Relaxed structures from a DFT study of the etch step *W + *OH + HCl(g) → *W-Cl + H2O(g) (HCl turning OH into H2O; once the site has reacted with 1 HCl) on W(110), with half a layer of O in threefold hollows (2×1)

They can include metastable forms and reference structures, such as a clean host or a free molecule. Learned potentials proposed many of the starting structures, and made any amorphous part.

A slab (ClHO8W64), relaxed in r2SCAN+rVV10 with the first 32 atoms held:
74
Lattice="10.9511 0 0 -3.6504 10.3248 0 0 0 22.5" pbc="T T F"
W 0.913 1.291 6
W 3.65 1.291 6
W 6.388 1.291 6
W 9.126 1.291 6
W 0 3.872 6
W 2.738 3.872 6
W 5.475 3.872 6
W 8.213 3.872 6
W -0.913 6.453 6
W 1.825 6.453 6
W 4.563 6.453 6
W 7.301 6.453 6
W -1.825 9.034 6
W 0.913 9.034 6
W 3.65 9.034 6
W 6.388 9.034 6
W 0 0 8.235
W 2.738 0 8.235
W 5.476 0 8.235
W 8.213 0 8.235
W -0.913 2.581 8.235
W 1.825 2.581 8.235
W 4.563 2.581 8.235
W 7.301 2.581 8.235
W -1.825 5.162 8.235
W 0.913 5.162 8.235
W 3.65 5.162 8.235
W 6.388 5.162 8.235
W -2.738 7.744 8.235
W 0 7.744 8.235
W 2.738 7.744 8.235
W 5.475 7.744 8.235
W 9.108 1.299 10.447
W 8.192 3.885 10.45
W 6.371 9.049 10.449
W 0.901 1.293 10.484
W 3.632 1.303 10.474
W 6.368 1.304 10.503
W -0.005 3.878 10.487
W 2.727 3.884 10.487
W 5.457 3.889 10.522
W -0.924 6.465 10.494
W 1.812 6.464 10.463
W 4.556 6.464 10.517
W 7.282 6.471 10.458
W -1.835 9.045 10.498
W 0.899 9.046 10.465
W 3.64 9.042 10.496
W 10.858 0.103 12.648
W 9.932 2.669 12.644
W 5.375 0.092 12.675
W 1.8 2.564 12.725
W 4.493 2.608 12.721
W 7.322 2.56 12.695
W 6.411 5.136 12.706
W 0.874 5.156 12.698
W 3.463 5.235 12.716
W 9.004 5.257 12.651
W 0.015 7.733 12.715
W 2.645 7.796 12.668
W 5.491 7.752 12.687
W 8.114 7.843 12.666
W -0.904 10.308 12.719
W 4.578 10.294 12.707
O 0.367 3.507 13.847
O 1.332 0.883 13.875
O 6.839 0.905 13.855
O 6.003 3.501 13.873
O -0.517 6.081 13.853
O 4.09 8.65 13.863
O -1.407 8.655 13.86
O 5.07 6.083 14.033
Cl 3.272 3.526 14.695
H 5.063 6.074 14.999

A slab (ClHO8W64), relaxed in r2SCAN+rVV10 with the first 32 atoms held:
74
Lattice="10.9511 0 0 -3.6504 10.3248 0 0 0 22.5" pbc="T T F"
W 0.913 1.291 6
W 3.65 1.291 6
W 6.388 1.291 6
W 9.126 1.291 6
W 0 3.872 6
W 2.738 3.872 6
W 5.475 3.872 6
W 8.213 3.872 6
W -0.913 6.453 6
W 1.825 6.453 6
W 4.563 6.453 6
W 7.301 6.453 6
W -1.825 9.034 6
W 0.913 9.034 6
W 3.65 9.034 6
W 6.388 9.034 6
W 0 0 8.235
W 2.738 0 8.235
W 5.476 0 8.235
W 8.213 0 8.235
W -0.913 2.581 8.235
W 1.825 2.581 8.235
W 4.563 2.581 8.235
W 7.301 2.581 8.235
W -1.825 5.162 8.235
W 0.913 5.162 8.235
W 3.65 5.162 8.235
W 6.388 5.162 8.235
W -2.738 7.744 8.235
W 0 7.744 8.235
W 2.738 7.744 8.235
W 5.475 7.744 8.235
W 8.195 3.881 10.448
W 0.903 1.3 10.496
W 3.633 1.303 10.465
W 6.379 1.299 10.498
W 9.106 1.304 10.45
W -0.014 3.872 10.485
W 2.719 3.884 10.474
W 5.454 3.888 10.508
W -0.916 6.46 10.488
W 1.814 6.465 10.479
W 4.548 6.464 10.526
W 7.28 6.465 10.452
W -1.835 9.046 10.496
W 0.902 9.043 10.465
W 3.641 9.047 10.502
W 6.373 9.053 10.453
W 9.937 2.672 12.644
W 9.012 5.257 12.647
W 5.374 0.067 12.668
W 10.855 0.096 12.662
W 1.828 2.557 12.719
W 7.311 2.554 12.709
W 4.462 2.671 12.678
W 0.892 5.144 12.722
W 6.429 5.13 12.699
W 3.539 5.191 12.712
W -0.024 7.74 12.698
W 5.487 7.747 12.688
W 2.621 7.829 12.703
W 8.105 7.834 12.659
W -0.893 10.311 12.718
W 4.575 10.297 12.708
O 6.815 0.909 13.849
O -0.538 6.085 13.843
O 1.327 0.907 13.856
O 0.413 3.46 13.869
O 5.921 3.488 13.869
O -1.421 8.663 13.857
O 4.135 8.678 13.878
O 5.139 6.061 14.033
Cl 2.356 6.031 14.736
H 5.106 6.033 14.998

A slab (ClHO8W64), relaxed in r2SCAN+rVV10 with the first 32 atoms held:
74
Lattice="10.9511 0 0 -3.6504 10.3248 0 0 0 22.5" pbc="T T F"
W 0.913 1.291 6
W 3.65 1.291 6
W 6.388 1.291 6
W 9.126 1.291 6
W 0 3.872 6
W 2.738 3.872 6
W 5.475 3.872 6
W 8.213 3.872 6
W -0.913 6.453 6
W 1.825 6.453 6
W 4.563 6.453 6
W 7.301 6.453 6
W -1.825 9.034 6
W 0.913 9.034 6
W 3.65 9.034 6
W 6.388 9.034 6
W 0 0 8.235
W 2.738 0 8.235
W 5.476 0 8.235
W 8.213 0 8.235
W -0.913 2.581 8.235
W 1.825 2.581 8.235
W 4.563 2.581 8.235
W 7.301 2.581 8.235
W -1.825 5.162 8.235
W 0.913 5.162 8.235
W 3.65 5.162 8.235
W 6.388 5.162 8.235
W -2.738 7.744 8.235
W 0 7.744 8.235
W 2.738 7.744 8.235
W 5.475 7.744 8.235
W 2.722 3.877 10.45
W 1.806 6.466 10.444
W 0.908 1.298 10.498
W 3.632 1.302 10.455
W 6.377 1.3 10.499
W 9.11 1.302 10.458
W -0.019 3.883 10.5
W 5.464 3.876 10.49
W 8.192 3.887 10.47
W -0.925 6.465 10.512
W 4.564 6.459 10.498
W 7.288 6.465 10.483
W -1.832 9.044 10.507
W 3.64 9.046 10.494
W 6.377 9.047 10.457
W 0.898 9.051 10.462
W 3.517 5.262 12.617
W 5.372 0.1 12.664
W 10.856 0.058 12.67
W 1.84 2.536 12.715
W 7.3 2.568 12.711
W 4.468 2.672 12.655
W 9.935 2.668 12.664
W 0.951 5.128 12.695
W 6.376 5.157 12.743
W 9.052 5.195 12.711
W 0.014 7.716 12.701
W 2.643 7.819 12.65
W 5.452 7.755 12.688
W 8.088 7.842 12.709
W -0.895 10.294 12.712
W 4.582 10.31 12.714
O 6.82 0.913 13.849
O 1.323 0.897 13.857
O 0.43 3.471 13.853
O 5.899 3.466 13.884
O -0.386 6.064 13.855
O -1.36 8.667 13.87
O 4.068 8.667 13.86
O 4.958 6.034 14.047
Cl 7.85 5.964 14.741
H 5.047 5.965 15.007

A slab (ClHO8W64), relaxed in r2SCAN+rVV10 with the first 32 atoms held:
74
Lattice="10.9511 0 0 -3.6504 10.3248 0 0 0 25" pbc="T T F"
W 0.913 1.291 6
W 3.65 1.291 6
W 6.388 1.291 6
W 9.126 1.291 6
W 0 3.872 6
W 2.738 3.872 6
W 5.475 3.872 6
W 8.213 3.872 6
W -0.913 6.453 6
W 1.825 6.453 6
W 4.563 6.453 6
W 7.301 6.453 6
W -1.825 9.034 6
W 0.913 9.034 6
W 3.65 9.034 6
W 6.388 9.034 6
W 0 0 8.235
W 2.738 0 8.235
W 5.476 0 8.235
W 8.213 0 8.235
W -0.913 2.581 8.235
W 1.825 2.581 8.235
W 4.563 2.581 8.235
W 7.301 2.581 8.235
W -1.825 5.162 8.235
W 0.913 5.162 8.235
W 3.65 5.162 8.235
W 6.388 5.162 8.235
W -2.738 7.744 8.235
W 0 7.744 8.235
W 2.738 7.744 8.235
W 5.475 7.744 8.235
W 9.108 1.299 10.447
W 8.193 3.884 10.45
W 6.371 9.049 10.449
W 0.901 1.292 10.484
W 3.632 1.303 10.474
W 6.368 1.303 10.504
W -0.005 3.878 10.487
W 2.727 3.884 10.487
W 5.457 3.89 10.522
W -0.924 6.465 10.494
W 1.811 6.464 10.463
W 4.556 6.464 10.517
W 7.283 6.471 10.458
W -1.835 9.045 10.498
W 0.899 9.046 10.465
W 3.641 9.042 10.496
W 10.859 0.103 12.648
W 9.932 2.669 12.644
W 5.376 0.093 12.675
W 1.8 2.565 12.725
W 4.493 2.608 12.721
W 7.321 2.561 12.694
W 6.411 5.137 12.706
W 0.874 5.157 12.697
W 3.462 5.235 12.716
W 9.005 5.258 12.651
W 0.015 7.735 12.715
W 2.645 7.797 12.668
W 5.491 7.753 12.687
W 8.114 7.843 12.666
W -0.904 10.309 12.719
W 4.579 10.295 12.707
O 0.366 3.51 13.846
O 1.332 0.884 13.875
O 6.84 0.906 13.855
O 6.003 3.502 13.872
O -0.515 6.083 13.854
O -1.407 8.656 13.86
O 4.09 8.651 13.863
O 5.07 6.083 14.032
Cl 3.272 3.524 14.695
H 5.065 6.073 14.998

A slab (Cl2H2O8W64), relaxed in r2SCAN+rVV10 with the first 32 atoms held:
76
Lattice="10.9511 0 0 -3.6504 10.3248 0 0 0 25" pbc="T T F"
W 0.913 1.291 6
W 3.65 1.291 6
W 6.388 1.291 6
W 9.126 1.291 6
W 0 3.872 6
W 2.738 3.872 6
W 5.475 3.872 6
W 8.213 3.872 6
W -0.913 6.453 6
W 1.825 6.453 6
W 4.563 6.453 6
W 7.301 6.453 6
W -1.825 9.034 6
W 0.913 9.034 6
W 3.65 9.034 6
W 6.388 9.034 6
W 0 0 8.235
W 2.738 0 8.235
W 5.476 0 8.235
W 8.213 0 8.235
W -0.913 2.581 8.235
W 1.825 2.581 8.235
W 4.563 2.581 8.235
W 7.301 2.581 8.235
W -1.825 5.162 8.235
W 0.913 5.162 8.235
W 3.65 5.162 8.235
W 6.388 5.162 8.235
W -2.738 7.744 8.235
W 0 7.744 8.235
W 2.738 7.744 8.235
W 5.475 7.744 8.235
W 9.108 1.299 10.446
W 8.193 3.884 10.449
W 6.371 9.049 10.449
W 0.9 1.292 10.482
W 3.631 1.303 10.474
W 6.368 1.304 10.504
W -0.006 3.878 10.487
W 2.727 3.884 10.488
W 5.457 3.888 10.524
W -0.925 6.465 10.494
W 1.813 6.464 10.464
W 4.555 6.465 10.516
W 7.283 6.471 10.456
W -1.836 9.045 10.498
W 0.899 9.047 10.465
W 3.64 9.042 10.496
W 10.858 0.102 12.646
W 9.931 2.67 12.644
W 5.376 0.093 12.677
W 1.8 2.565 12.725
W 4.487 2.606 12.721
W 7.323 2.562 12.693
W 6.406 5.144 12.693
W 0.874 5.157 12.698
W 3.469 5.234 12.721
W 9.004 5.256 12.653
W 0.016 7.734 12.716
W 5.492 7.749 12.69
W 2.645 7.798 12.669
W 8.115 7.842 12.666
W -0.904 10.308 12.718
W 4.578 10.296 12.706
O 0.365 3.508 13.846
O 1.331 0.882 13.873
O 6.841 0.906 13.856
O 6.013 3.495 13.904
O -0.518 6.084 13.852
O -1.408 8.656 13.857
O 4.09 8.654 13.858
O 5.072 6.086 14.02
Cl 3.252 3.503 14.687
H 5.175 5.987 14.993
H 6.077 3.994 15.506
Cl 6.065 4.769 16.586

A slab (Cl2H2O8W64), relaxed in r2SCAN+rVV10 with the first 32 atoms held:
76
Lattice="10.9511 0 0 -3.6504 10.3248 0 0 0 25" pbc="T T F"
W 0.913 1.291 6
W 3.65 1.291 6
W 6.388 1.291 6
W 9.126 1.291 6
W 0 3.872 6
W 2.738 3.872 6
W 5.475 3.872 6
W 8.213 3.872 6
W -0.913 6.453 6
W 1.825 6.453 6
W 4.563 6.453 6
W 7.301 6.453 6
W -1.825 9.034 6
W 0.913 9.034 6
W 3.65 9.034 6
W 6.388 9.034 6
W 0 0 8.235
W 2.738 0 8.235
W 5.476 0 8.235
W 8.213 0 8.235
W -0.913 2.581 8.235
W 1.825 2.581 8.235
W 4.563 2.581 8.235
W 7.301 2.581 8.235
W -1.825 5.162 8.235
W 0.913 5.162 8.235
W 3.65 5.162 8.235
W 6.388 5.162 8.235
W -2.738 7.744 8.235
W 0 7.744 8.235
W 2.738 7.744 8.235
W 5.475 7.744 8.235
W 9.108 1.299 10.447
W 8.194 3.885 10.45
W 6.371 9.05 10.448
W 0.901 1.293 10.484
W 3.63 1.302 10.473
W 6.368 1.304 10.503
W -0.005 3.878 10.488
W 2.728 3.884 10.488
W 5.456 3.888 10.519
W -0.923 6.464 10.494
W 1.812 6.464 10.464
W 4.554 6.464 10.515
W 7.282 6.471 10.458
W -1.836 9.044 10.499
W 0.898 9.046 10.465
W 3.64 9.042 10.495
W 10.858 0.103 12.647
W 9.933 2.67 12.646
W 5.375 0.093 12.676
W 1.801 2.565 12.727
W 4.494 2.609 12.718
W 7.323 2.561 12.695
W 6.404 5.137 12.699
W 0.872 5.158 12.7
W 3.466 5.238 12.724
W 9.001 5.259 12.654
W 0.014 7.733 12.716
W 2.644 7.796 12.669
W 5.487 7.752 12.684
W 8.112 7.845 12.668
W -0.905 10.308 12.72
W 4.578 10.295 12.706
O 0.366 3.51 13.848
O 1.331 0.884 13.874
O 6.836 0.905 13.853
O 6.001 3.498 13.868
O -0.514 6.082 13.856
O -1.407 8.655 13.86
O 4.086 8.653 13.858
O 5.072 6.09 14.022
Cl 3.269 3.524 14.686
H 5.222 6.094 14.986
H 7.661 6.086 15.036
Cl 7.207 6.231 16.271

A slab (Cl2H2O8W64), relaxed in r2SCAN+rVV10 with the first 32 atoms held:
76
Lattice="10.9511 0 0 -3.6504 10.3248 0 0 0 25" pbc="T T F"
W 0.913 1.291 6
W 3.65 1.291 6
W 6.388 1.291 6
W 9.126 1.291 6
W 0 3.872 6
W 2.738 3.872 6
W 5.475 3.872 6
W 8.213 3.872 6
W -0.913 6.453 6
W 1.825 6.453 6
W 4.563 6.453 6
W 7.301 6.453 6
W -1.825 9.034 6
W 0.913 9.034 6
W 3.65 9.034 6
W 6.388 9.034 6
W 0 0 8.235
W 2.738 0 8.235
W 5.476 0 8.235
W 8.213 0 8.235
W -0.913 2.581 8.235
W 1.825 2.581 8.235
W 4.563 2.581 8.235
W 7.301 2.581 8.235
W -1.825 5.162 8.235
W 0.913 5.162 8.235
W 3.65 5.162 8.235
W 6.388 5.162 8.235
W -2.738 7.744 8.235
W 0 7.744 8.235
W 2.738 7.744 8.235
W 5.475 7.744 8.235
W 9.109 1.299 10.445
W 8.193 3.885 10.45
W 6.371 9.048 10.447
W 0.901 1.291 10.483
W 3.632 1.302 10.472
W 6.369 1.303 10.503
W -0.006 3.878 10.487
W 2.727 3.883 10.486
W 5.458 3.89 10.524
W -0.925 6.465 10.494
W 1.812 6.464 10.464
W 4.556 6.462 10.52
W 7.282 6.47 10.459
W -1.835 9.044 10.499
W 0.899 9.047 10.463
W 3.643 9.042 10.493
W 10.859 0.101 12.646
W 9.935 2.669 12.644
W 5.376 0.09 12.676
W 1.801 2.566 12.726
W 4.494 2.604 12.715
W 7.323 2.56 12.694
W 6.414 5.134 12.716
W 0.873 5.157 12.7
W 3.463 5.235 12.723
W 9.006 5.256 12.653
W 0.015 7.735 12.715
W 5.49 7.747 12.687
W 2.642 7.799 12.664
W 8.114 7.841 12.669
W -0.904 10.307 12.717
W 4.58 10.292 12.704
O 0.365 3.509 13.849
O 1.333 0.878 13.873
O 6.839 0.903 13.851
O 6 3.496 13.871
O -0.517 6.082 13.856
O -1.408 8.655 13.858
O 4.092 8.653 13.857
O 5.06 6.084 14.021
Cl 3.269 3.479 14.681
H 4.912 6.157 14.982
H 2.514 6.491 15.242
Cl 3.066 6.595 16.428

A slab (Cl2H2O8W64), relaxed in r2SCAN+rVV10 with the first 32 atoms held:
76
Lattice="10.9511 0 0 -3.6504 10.3248 0 0 0 25" pbc="T T F"
W 0.913 1.291 6
W 3.65 1.291 6
W 6.388 1.291 6
W 9.126 1.291 6
W 0 3.872 6
W 2.738 3.872 6
W 5.475 3.872 6
W 8.213 3.872 6
W -0.913 6.453 6
W 1.825 6.453 6
W 4.563 6.453 6
W 7.301 6.453 6
W -1.825 9.034 6
W 0.913 9.034 6
W 3.65 9.034 6
W 6.388 9.034 6
W 0 0 8.235
W 2.738 0 8.235
W 5.476 0 8.235
W 8.213 0 8.235
W -0.913 2.581 8.235
W 1.825 2.581 8.235
W 4.563 2.581 8.235
W 7.301 2.581 8.235
W -1.825 5.162 8.235
W 0.913 5.162 8.235
W 3.65 5.162 8.235
W 6.388 5.162 8.235
W -2.738 7.744 8.235
W 0 7.744 8.235
W 2.738 7.744 8.235
W 5.475 7.744 8.235
W 9.109 1.299 10.446
W 6.371 9.048 10.448
W 0.9 1.292 10.482
W 3.631 1.303 10.473
W 6.369 1.304 10.503
W -0.006 3.878 10.487
W 2.727 3.883 10.487
W 5.458 3.89 10.524
W 8.193 3.885 10.451
W -0.925 6.465 10.494
W 1.811 6.463 10.464
W 4.555 6.462 10.519
W 7.282 6.47 10.46
W -1.836 9.044 10.498
W 0.898 9.047 10.463
W 3.642 9.043 10.493
W 10.86 0.102 12.646
W 9.936 2.671 12.644
W 5.377 0.091 12.676
W 1.802 2.567 12.727
W 4.495 2.606 12.716
W 7.323 2.561 12.696
W 6.413 5.135 12.716
W 0.873 5.158 12.7
W 3.463 5.237 12.724
W 9.006 5.257 12.653
W 0.015 7.735 12.716
W 5.491 7.749 12.688
W 2.64 7.802 12.664
W 8.115 7.843 12.668
W -0.904 10.309 12.718
W 4.579 10.293 12.704
O 1.332 0.881 13.873
O 6.839 0.905 13.852
O 0.367 3.509 13.85
O 6.001 3.497 13.872
O -0.518 6.084 13.856
O -1.408 8.658 13.859
O 4.095 8.656 13.857
O 5.06 6.089 14.022
Cl 3.269 3.48 14.682
H 4.909 6.163 14.983
H 2.499 6.485 15.195
Cl 3.024 6.603 16.395

A slab (Cl2O7W64), relaxed in r2SCAN+rVV10 with the first 32 atoms held:
73
Lattice="10.9511 0 0 -3.6504 10.3248 0 0 0 25" pbc="T T F"
W 0.913 1.291 6
W 3.65 1.291 6
W 6.388 1.291 6
W 9.126 1.291 6
W 0 3.872 6
W 2.738 3.872 6
W 5.475 3.872 6
W 8.213 3.872 6
W -0.913 6.453 6
W 1.825 6.453 6
W 4.563 6.453 6
W 7.301 6.453 6
W -1.825 9.034 6
W 0.913 9.034 6
W 3.65 9.034 6
W 6.388 9.034 6
W 0 0 8.235
W 2.738 0 8.235
W 5.476 0 8.235
W 8.213 0 8.235
W -0.913 2.581 8.235
W 1.825 2.581 8.235
W 4.563 2.581 8.235
W 7.301 2.581 8.235
W -1.825 5.162 8.235
W 0.913 5.162 8.235
W 3.65 5.162 8.235
W 6.388 5.162 8.235
W -2.738 7.744 8.235
W 0 7.744 8.235
W 2.738 7.744 8.235
W 5.475 7.744 8.235
W 9.112 1.301 10.438
W 0.9 1.291 10.479
W 3.629 1.3 10.472
W 6.369 1.303 10.497
W -0.003 3.878 10.488
W 2.73 3.881 10.495
W 5.457 3.888 10.523
W 8.19 3.889 10.454
W -0.922 6.464 10.493
W 1.815 6.461 10.459
W 4.557 6.458 10.519
W 7.278 6.471 10.465
W -1.837 9.042 10.5
W 0.902 9.044 10.465
W 3.643 9.04 10.489
W 6.369 9.049 10.452
W 10.864 0.115 12.641
W 9.942 2.669 12.641
W 5.372 0.089 12.669
W 1.797 2.557 12.732
W 4.496 2.598 12.713
W 7.326 2.56 12.685
W 6.414 5.139 12.736
W 0.884 5.156 12.699
W 3.48 5.248 12.713
W 9.006 5.264 12.654
W 0.023 7.733 12.712
W 2.662 7.786 12.668
W 5.478 7.753 12.69
W 8.116 7.839 12.667
W -0.903 10.302 12.717
W 4.584 10.31 12.692
O 6.838 0.91 13.836
O 0.363 3.511 13.848
O -0.511 6.077 13.849
O 4.069 8.711 13.835
O 1.339 0.87 13.882
O 6.002 3.455 13.861
O -1.405 8.646 13.854
Cl 5.185 6.139 14.612
Cl 3.245 3.426 14.676

A slab (Cl2O7W64), relaxed in r2SCAN+rVV10 with the first 32 atoms held:
73
Lattice="10.9511 0 0 -3.6504 10.3248 0 0 0 25" pbc="T T F"
W 0.913 1.291 6
W 3.65 1.291 6
W 6.388 1.291 6
W 9.126 1.291 6
W 0 3.872 6
W 2.738 3.872 6
W 5.475 3.872 6
W 8.213 3.872 6
W -0.913 6.453 6
W 1.825 6.453 6
W 4.563 6.453 6
W 7.301 6.453 6
W -1.825 9.034 6
W 0.913 9.034 6
W 3.65 9.034 6
W 6.388 9.034 6
W 0 0 8.235
W 2.738 0 8.235
W 5.476 0 8.235
W 8.213 0 8.235
W -0.913 2.581 8.235
W 1.825 2.581 8.235
W 4.563 2.581 8.235
W 7.301 2.581 8.235
W -1.825 5.162 8.235
W 0.913 5.162 8.235
W 3.65 5.162 8.235
W 6.388 5.162 8.235
W -2.738 7.744 8.235
W 0 7.744 8.235
W 2.738 7.744 8.235
W 5.475 7.744 8.235
W 9.115 1.301 10.449
W 1.811 6.463 10.447
W 0.902 1.29 10.486
W 3.634 1.301 10.464
W 6.373 1.3 10.503
W -0.018 3.887 10.494
W 2.727 3.869 10.47
W 5.457 3.872 10.489
W 8.189 3.89 10.469
W -0.928 6.47 10.519
W 4.553 6.462 10.478
W 7.286 6.466 10.474
W -1.83 9.049 10.5
W 0.907 9.044 10.472
W 3.639 9.041 10.496
W 6.37 9.041 10.466
W 3.514 5.214 12.618
W 5.461 7.748 12.641
W 8.255 0.01 12.704
W 5.389 0.088 12.672
W 10.887 0.104 12.657
W 1.819 2.559 12.729
W 4.507 2.612 12.715
W 7.33 2.572 12.69
W 9.947 2.688 12.651
W 0.886 5.158 12.679
W 6.306 5.172 12.691
W 9.032 5.214 12.715
W 0.035 7.729 12.711
W 2.711 7.738 12.693
W 8.102 7.871 12.681
W -0.89 10.303 12.719
O 0.394 3.502 13.849
O 4.11 8.679 13.84
O 1.35 0.877 13.893
O 6.839 0.903 13.851
O 5.999 3.49 13.861
O -0.424 6.078 13.865
O -1.351 8.669 13.866
Cl 3.306 3.588 14.648
Cl 7.716 6.071 14.649

A slab (Cl2O7W64), relaxed in r2SCAN+rVV10 with the first 32 atoms held:
73
Lattice="10.9511 0 0 -3.6504 10.3248 0 0 0 25" pbc="T T F"
W 0.913 1.291 6
W 3.65 1.291 6
W 6.388 1.291 6
W 9.126 1.291 6
W 0 3.872 6
W 2.738 3.872 6
W 5.475 3.872 6
W 8.213 3.872 6
W -0.913 6.453 6
W 1.825 6.453 6
W 4.563 6.453 6
W 7.301 6.453 6
W -1.825 9.034 6
W 0.913 9.034 6
W 3.65 9.034 6
W 6.388 9.034 6
W 0 0 8.235
W 2.738 0 8.235
W 5.476 0 8.235
W 8.213 0 8.235
W -0.913 2.581 8.235
W 1.825 2.581 8.235
W 4.563 2.581 8.235
W 7.301 2.581 8.235
W -1.825 5.162 8.235
W 0.913 5.162 8.235
W 3.65 5.162 8.235
W 6.388 5.162 8.235
W -2.738 7.744 8.235
W 0 7.744 8.235
W 2.738 7.744 8.235
W 5.475 7.744 8.235
W 1.812 6.46 10.44
W 0.903 1.292 10.49
W 3.635 1.306 10.473
W 6.372 1.308 10.502
W 9.115 1.297 10.452
W -0.003 3.875 10.488
W 2.729 3.875 10.471
W 5.465 3.884 10.507
W 8.195 3.89 10.458
W -0.927 6.47 10.499
W 4.548 6.458 10.477
W 7.277 6.471 10.464
W -1.838 9.046 10.517
W 0.904 9.041 10.461
W 3.641 9.038 10.491
W 6.372 9.038 10.498
W 3.501 5.213 12.615
W 8.199 0.031 12.688
W 5.369 0.084 12.656
W 10.844 0.142 12.704
W 1.816 2.559 12.735
W 4.502 2.617 12.731
W 7.336 2.584 12.697
W 9.949 2.648 12.654
W 0.886 5.149 12.685
W 6.352 5.173 12.698
W 9.002 5.277 12.651
W 0.055 7.731 12.697
W 2.717 7.749 12.68
W 5.476 7.74 12.686
W 8.154 7.771 12.717
W -0.897 10.304 12.715
O 0.364 3.508 13.843
O -0.487 6.067 13.842
O 4.057 8.707 13.829
O 1.393 0.909 13.908
O 6.803 0.93 13.85
O 5.994 3.552 13.856
O -1.299 8.649 13.857
Cl 3.299 3.579 14.665
Cl 6.897 8.624 14.651

A slab (Cl2O7W64), relaxed in r2SCAN+rVV10 with the first 32 atoms held:
73
Lattice="10.9511 0 0 -3.6504 10.3248 0 0 0 25" pbc="T T F"
W 0.913 1.291 6
W 3.65 1.291 6
W 6.388 1.291 6
W 9.126 1.291 6
W 0 3.872 6
W 2.738 3.872 6
W 5.476 3.872 6
W 8.213 3.872 6
W -0.913 6.453 6
W 1.825 6.453 6
W 4.563 6.453 6
W 7.301 6.453 6
W -1.825 9.034 6
W 0.913 9.034 6
W 3.65 9.034 6
W 6.388 9.034 6
W 0 0 8.235
W 2.738 0 8.235
W 5.476 0 8.235
W 8.213 0 8.235
W -0.913 2.581 8.235
W 1.825 2.581 8.235
W 4.563 2.581 8.235
W 7.301 2.581 8.235
W -1.825 5.162 8.235
W 0.913 5.162 8.235
W 3.65 5.162 8.235
W 6.388 5.162 8.235
W -2.738 7.744 8.235
W 0 7.744 8.235
W 2.738 7.744 8.235
W 5.476 7.744 8.235
W 9.106 1.31 10.447
W 7.283 6.466 10.438
W 0.908 1.293 10.49
W 3.644 1.297 10.484
W 6.373 1.304 10.522
W -0.014 3.877 10.488
W 2.723 3.872 10.466
W 5.466 3.888 10.49
W 8.192 3.892 10.464
W -0.916 6.46 10.498
W 1.812 6.468 10.471
W 4.549 6.464 10.49
W -1.834 9.035 10.484
W 0.904 9.04 10.481
W 6.374 9.042 10.459
W 3.628 9.061 10.496
W 9.931 2.677 12.639
W 3.593 5.158 12.611
W 5.495 7.718 12.624
W 8.112 7.827 12.65
W 5.422 0.002 12.725
W 10.87 0.118 12.652
W 1.791 2.568 12.696
W 7.312 2.566 12.708
W 4.441 2.678 12.716
W 0.898 5.149 12.722
W 6.367 5.167 12.694
W 9.015 5.276 12.659
W -0.019 7.742 12.709
W 2.673 7.808 12.722
W -0.922 10.311 12.735
W 4.604 10.324 12.683
O 4.204 8.662 13.848
O 1.3 0.927 13.864
O 6.916 0.904 13.861
O 0.406 3.471 13.862
O 5.938 3.564 13.875
O -0.518 6.082 13.852
O -1.411 8.629 13.878
Cl 4.192 0.913 14.671
Cl 2.528 6.036 14.653

A slab (Cl2O7W64), relaxed in r2SCAN+rVV10 with the first 32 atoms held:
73
Lattice="10.9511 0 0 -3.6504 10.3248 0 0 0 25" pbc="T T F"
W 0.91 1.29 6
W 3.65 1.29 6
W 6.39 1.29 6
W 9.13 1.29 6
W 0 3.87 6
W 2.74 3.87 6
W 5.48 3.87 6
W 8.21 3.87 6
W -0.91 6.45 6
W 1.83 6.45 6
W 4.56 6.45 6
W 7.3 6.45 6
W -1.83 9.03 6
W 0.91 9.03 6
W 3.65 9.03 6
W 6.39 9.03 6
W 0 0 8.24
W 2.74 0 8.24
W 5.48 0 8.24
W 8.21 0 8.24
W -0.91 2.58 8.24
W 1.83 2.58 8.24
W 4.56 2.58 8.24
W 7.3 2.58 8.24
W 0.91 5.16 8.24
W 3.65 5.16 8.24
W 6.39 5.16 8.24
W 9.121 5.16 8.24
W 0 7.74 8.24
W 2.74 7.74 8.24
W 5.48 7.74 8.24
W 8.211 7.74 8.24
W 0.907 1.3 10.498
W 3.636 1.296 10.468
W 6.378 1.303 10.503
W 9.112 1.306 10.453
W -0.007 3.878 10.499
W 2.725 3.878 10.473
W 5.466 3.881 10.508
W 8.191 3.888 10.46
W -0.925 6.452 10.489
W 1.808 6.464 10.469
W 4.551 6.462 10.51
W 7.279 6.458 10.461
W -1.828 9.037 10.499
W 0.906 9.041 10.491
W 3.637 9.043 10.512
W 6.375 9.048 10.454
W 5.34 0.099 12.703
W 10.85 0.092 12.655
W 1.839 2.552 12.73
W 4.472 2.63 12.672
W 7.323 2.551 12.705
W 9.944 2.669 12.661
W 0.927 5.132 12.72
W 6.409 5.125 12.746
W 3.521 5.263 12.65
W 9.023 5.265 12.657
W -0.017 7.73 12.725
W 5.486 7.724 12.683
W 2.698 7.759 12.73
W 8.11 7.824 12.662
W -0.934 10.314 12.709
W 4.583 10.308 12.691
O 6.864 0.93 13.849
O 4.18 8.707 13.847
O 1.312 0.915 13.863
O 5.909 3.425 13.855
O 0.408 3.483 13.859
O -0.485 6.03 13.869
O -1.45 8.665 13.855
Cl 5.063 6.008 14.612
Cl 1.455 8.61 14.686
